Relaxed crystal structures

SnTe (Pm-3m), relaxed in r2SCAN+rVV10:
{"group": "Pm-3m", "cell": {"a": 3.855}, "sites": [["Sn", "1a", 0, 0, 0], ["Te", "1b", 0.5, 0.5, 0.5]]}

NiGa (Pm-3m), relaxed in r2SCAN+rVV10:
{"group": "Pm-3m", "cell": {"a": 2.868}, "sites": [["Ni", "1a", 0, 0, 0], ["Ga", "1b", 0.5, 0.5, 0.5]]}

FeSi (Pm-3m), relaxed in r2SCAN+rVV10:
{"group": "Pm-3m", "cell": {"a": 2.722}, "sites": [["Fe", "1a", 0, 0, 0], ["Si", "1b", 0.5, 0.5, 0.5]]}

TiBe (Pm-3m), relaxed in r2SCAN+rVV10:
{"group": "Pm-3m", "cell": {"a": 2.923}, "sites": [["Ti", "1a", 0, 0, 0], ["Be", "1b", 0.5, 0.5, 0.5]]}

CoGa (Pm-3m), relaxed in r2SCAN+rVV10:
{"group": "Pm-3m", "cell": {"a": 2.846}, "sites": [["Co", "1a", 0, 0, 0], ["Ga", "1b", 0.5, 0.5, 0.5]]}

TcSi (Pm-3m), relaxed in r2SCAN+rVV10:
{"group": "Pm-3m", "cell": {"a": 2.942}, "sites": [["Tc", "1a", 0, 0, 0], ["Si", "1b", 0.5, 0.5, 0.5]]}

VMn (Pm-3m), relaxed in r2SCAN+rVV10:
{"group": "Pm-3m", "cell": {"a": 2.956}, "sites": [["V", "1a", 0, 0, 0], ["Mn", "1b", 0.5, 0.5, 0.5]]}
